Relaxed structures: Fm-3m Cu(100) on I4/mcm Ir3Si(001)

4 cells of Cu(100) on 1 of Ir3Si(001), with [01-1] along [100]; the film is strained by +3.6% and +3.6% in the plane and −5.3% along its normal. The learned potential PET-MAD placed the film on the substrate, for up to three pairs of terminations. DFT then relaxed up to 6 Å on each side of the interface, with the rest of the substrate held and the rest of the film rigid, and the same atoms of each slab alone.

The slab of I4/mcm Ir3Si(001) alone (18 Ir and 6 Si atoms), relaxed in r2SCAN+rVV10:
24
Lattice="5.2276 0 0 0 5.2276 0 0 0 23.04" pbc="T T F"
Si 0.001 2.61 6.586
Ir 2.616 2.613 6.622
Si 2.617 5.226 6.586
Ir 5.226 5.224 6.622
Ir 1.633 0.978 8.597
Ir 4.247 1.631 8.599
Ir 0.982 3.593 8.601
Ir 3.595 4.245 8.601
Ir 0.003 0 10.573
Si 2.612 0 10.573
Ir 2.614 2.611 10.573
Si 5.225 2.611 10.574
Ir 3.584 0.968 12.56
Ir 0.971 1.643 12.561
Ir 4.26 3.582 12.56
Ir 1.646 4.257 12.561
Si 2.614 0 14.523
Si 0.001 2.613 14.523
Ir 2.616 2.613 14.538
Ir 0.001 5.226 14.538
Ir 1.682 0.931 16.462
Ir 4.296 1.681 16.462
Ir 0.932 3.545 16.462
Ir 3.546 4.295 16.462

The strained slab of Fm-3m Cu(100) alone (28 Cu atoms), relaxed in r2SCAN+rVV10:
28
Lattice="5.2276 0 0 0 5.2276 0 0 0 23.04" pbc="T T F"
Cu 0.005 2.611 6.469
Cu 2.619 2.611 6.469
Cu 0.005 5.224 6.469
Cu 2.618 5.224 6.469
Cu 1.312 1.304 8.107
Cu 3.926 1.303 8.107
Cu 1.312 3.917 8.107
Cu 3.926 3.917 8.107
Cu 0.005 2.61 9.823
Cu 2.619 2.61 9.823
Cu 0.005 5.224 9.823
Cu 2.619 5.224 9.823
Cu 1.312 1.304 11.521
Cu 3.926 1.304 11.521
Cu 1.312 3.917 11.521
Cu 3.926 3.917 11.521
Cu 0.005 2.611 13.177
Cu 2.619 2.611 13.177
Cu 0.005 5.225 13.177
Cu 2.619 5.225 13.177
Cu 1.311 1.303 14.87
Cu 3.925 1.303 14.87
Cu 1.311 3.917 14.87
Cu 3.925 3.917 14.87
Cu 0.005 2.61 16.496
Cu 2.619 2.61 16.496
Cu 0.005 5.224 16.496
Cu 2.619 5.224 16.496

The interface (28 Cu, 18 Ir and 6 Si atoms), relaxed in r2SCAN+rVV10:
52
Lattice="5.2276 0 0 0 5.2276 0 0 0 35.84" pbc="T T F"
Ir 3.569 0.941 7.106
Ir 0.954 1.657 7.1
Ir 4.28 3.552 7.114
Ir 1.667 4.271 7.11
Si 2.619 0.002 9.04
Si 0.019 2.603 9.039
Ir 2.614 2.61 9.027
Ir 0.001 5.223 9.027
Ir 1.634 0.978 10.993
Ir 4.249 1.636 10.99
Ir 0.979 3.594 10.994
Ir 3.593 4.247 10.992
Ir 0.002 0 12.983
Si 0.003 2.607 12.977
Ir 2.612 2.612 12.983
Si 2.612 5.222 12.977
Ir 3.578 0.965 14.956
Ir 0.963 1.651 14.964
Ir 4.263 3.579 14.954
Ir 1.65 4.265 14.962
Si 2.614 0.008 16.984
Ir 2.619 2.614 16.956
Si 5.226 2.623 16.984
Ir 5.222 5.226 16.956
Cu 1.321 1.294 18.789
Cu 3.938 1.327 18.795
Cu 1.292 3.907 18.791
Cu 3.902 3.941 18.797
Cu 0.001 0.004 20.46
Cu 2.612 0.004 20.51
Cu 0 2.618 20.51
Cu 2.611 2.617 20.46
Cu 1.305 1.312 22.173
Cu 3.919 1.31 22.172
Cu 1.307 3.926 22.173
Cu 3.921 3.924 22.171
Cu 2.613 0.004 23.855
Cu 5.227 0.004 23.855
Cu 2.613 2.618 23.855
Cu 5.227 2.618 23.855
Cu 1.306 1.312 25.512
Cu 3.92 1.312 25.512
Cu 1.306 3.925 25.512
Cu 3.92 3.925 25.512
Cu 2.612 0.003 27.205
Cu 5.226 0.003 27.205
Cu 2.612 2.617 27.205
Cu 5.226 2.617 27.205
Cu 1.306 1.311 28.831
Cu 3.92 1.311 28.831
Cu 1.306 3.924 28.831
Cu 3.92 3.924 28.831

The slab of I4/mcm Ir3Si(001) alone (18 Ir and 6 Si atoms), relaxed in r2SCAN+rVV10:
24
Lattice="5.2276 0 0 0 5.2276 0 0 0 23.04" pbc="T T F"
Ir 3.569 0.941 6.588
Ir 0.954 1.657 6.581
Ir 4.28 3.552 6.595
Ir 1.667 4.271 6.591
Si 2.619 0.002 8.521
Si 0.019 2.603 8.52
Ir 2.614 2.61 8.508
Ir 0.001 5.223 8.508
Ir 1.634 0.978 10.474
Ir 4.249 1.636 10.471
Ir 0.979 3.594 10.475
Ir 3.593 4.247 10.473
Ir 0.007 0.034 12.469
Si 2.685 0.048 12.454
Si 0.081 2.55 12.454
Ir 2.617 2.575 12.469
Ir 4.274 3.591 14.351
Ir 1.661 4.249 14.366
Ir 3.611 0.98 14.517
Ir 0.996 1.634 14.535
Si 2.447 0.114 16.425
Si 5.087 2.551 16.429
Ir 2.674 2.79 16.424
Ir 0.025 5.049 16.423
